Relaxed surfaces of PtSrO2 (Pmmm)

Miller indices refer to the conventional cell with roughly a = 3.2 Å, b = 5.3 Å, c = 3.1 Å. A slab's termination, or an adsorbate's site, needn't be the most stable one. Unless it was free, the lattice is the bulk crystal's, which may come from another functional.

A (100) slab (20 O, 10 Pt and 10 Sr atoms), relaxed in r2SCAN:
40
Lattice="6.1961 0 0 3.0919 5.3695 0 0 0 32.6136" pbc="T T F"
Sr 6.966 4.027 8.067
Pt 0.042 0.024 9.396
O 4.306 0.621 9.439
O 6.534 2.064 9.439
Pt 4.602 2.66 9.396
O 2.687 3.422 9.439
O 5.049 4.633 9.439
Sr 2.322 1.342 10.867
Sr 6.966 4.027 11.327
Pt 0.006 0.003 12.859
O 4.256 0.665 12.864
O 6.584 2.02 12.864
Pt 4.638 2.681 12.859
O 2.7 3.356 12.864
O 5.036 4.698 12.864
Sr 2.322 1.342 14.468
Sr 6.966 4.027 14.689
Pt 0 0 16.307
O 4.252 0.667 16.307
O 6.588 2.018 16.307
Pt 4.644 2.685 16.307
O 2.7 3.352 16.307
O 5.036 4.703 16.307
Sr 2.322 1.342 17.925
Sr 6.966 4.027 18.146
O 4.252 0.672 19.75
O 6.588 2.013 19.75
O 2.704 3.35 19.75
O 5.032 4.704 19.75
Pt 4.65 2.688 19.755
Pt 9.282 5.366 19.755
Sr 2.322 1.342 21.287
Sr 6.966 4.027 21.747
O 4.239 0.737 23.174
O 6.601 1.948 23.174
Pt 4.686 2.709 23.218
O 2.754 3.306 23.174
O 4.982 4.749 23.174
Pt 9.246 5.345 23.218
Sr 2.322 1.342 24.547

A (100) slab (10 O, 5 Pt and 5 Sr atoms), relaxed in r2SCAN with the first 8 atoms held:
20
Lattice="3.1011 0 0 0 5.3642 0 0 0 30.8923" pbc="T T F"
Sr 0 2.682 12.864
Pt 0 0 14.585
O 1.551 1.352 14.585
O 1.551 4.013 14.585
Sr 0 2.682 16.307
Pt 0 0 18.028
O 1.551 1.352 18.028
O 1.551 4.013 18.028
Pt 0 0 7.973
O 1.551 1.229 8.023
O 1.551 4.135 8.023
Sr 0 2.682 9.338
Pt 0 0 11.253
O 1.551 1.34 11.255
O 1.551 4.024 11.255
Sr 0 2.682 19.66
Pt 0 0 21.528
O 1.551 1.382 21.539
O 1.551 3.983 21.539
Sr 0 2.682 23.019

A (110) slab (10 O, 5 Pt and 5 Sr atoms), relaxed in r2SCAN:
20
Lattice="3.1011 0 0 0 6.3739 0 0 0 28.4495" pbc="T T F"
O 1.551 3.074 7.964
Pt 0 1.804 8.365
Sr 0 4.846 8.54
O 1.551 0.522 8.842
O 1.551 4.929 10.717
Sr 0 0.58 11.274
Pt 0 3.77 11.41
O 1.551 2.592 12.06
O 1.551 0.347 13.485
Sr 0 2.392 14.225
Pt 0 5.579 14.225
O 1.551 4.436 14.964
O 1.551 2.191 16.389
Pt 0 1.014 17.04
Sr 0 4.203 17.176
O 1.551 6.228 17.732
O 1.551 4.261 19.607
Sr 0 6.311 19.909
Pt 0 2.979 20.084
O 1.551 1.709 20.486

A (210) slab (28 O, 14 Pt and 14 Sr atoms), relaxed in r2SCAN with the first 22 atoms held:
56
Lattice="6.2022 0 0 0 11.2672 0 0 0 26.8733" pbc="T T F"
O 1.551 3.391 11.385
O 4.652 3.391 11.385
Pt 0 2.104 11.798
Pt 3.101 2.104 11.798
O 1.551 0.817 12.211
O 4.652 0.817 12.211
Sr 0 5.184 12.617
Sr 3.101 5.184 12.617
O 1.551 9.55 13.024
O 4.652 9.55 13.024
Pt 0 8.263 13.437
Pt 3.101 8.263 13.437
O 1.551 6.976 13.85
O 4.652 6.976 13.85
Sr 0 0.076 14.256
Sr 3.101 0.076 14.256
O 1.551 4.443 14.663
O 4.652 4.443 14.663
Pt 0 3.156 15.076
Pt 3.101 3.156 15.076
O 1.551 1.869 15.489
O 4.652 1.869 15.489
Sr 0 9.474 7.967
O 1.56 2.515 8.261
O 4.642 2.515 8.261
Pt 0 1.215 8.509
Pt 3.101 1.183 8.478
O 1.514 11.149 8.836
O 4.688 11.149 8.836
Sr 0 4.009 9.387
Sr 3.101 3.988 9.392
O 1.493 8.487 9.74
O 4.71 8.487 9.74
Pt 3.101 7.206 10.016
Pt 0 7.154 10.057
O 1.581 5.877 10.374
O 4.621 5.877 10.374
Sr 3.101 10.276 10.564
Sr 0 10.316 11.106
Sr 3.101 6.211 15.767
Sr 0 6.251 16.31
O 1.52 10.65 16.499
O 4.682 10.65 16.499
Pt 3.101 9.373 16.817
Pt 0 9.321 16.857
O 1.609 8.04 17.133
O 4.594 8.04 17.133
Sr 0 1.271 17.481
Sr 3.101 1.251 17.487
O 1.587 5.378 18.038
O 4.615 5.378 18.038
Pt 3.101 4.045 18.364
Pt 0 4.077 18.395
O 1.541 2.745 18.612
O 4.661 2.745 18.612
Sr 3.101 7.052 18.906
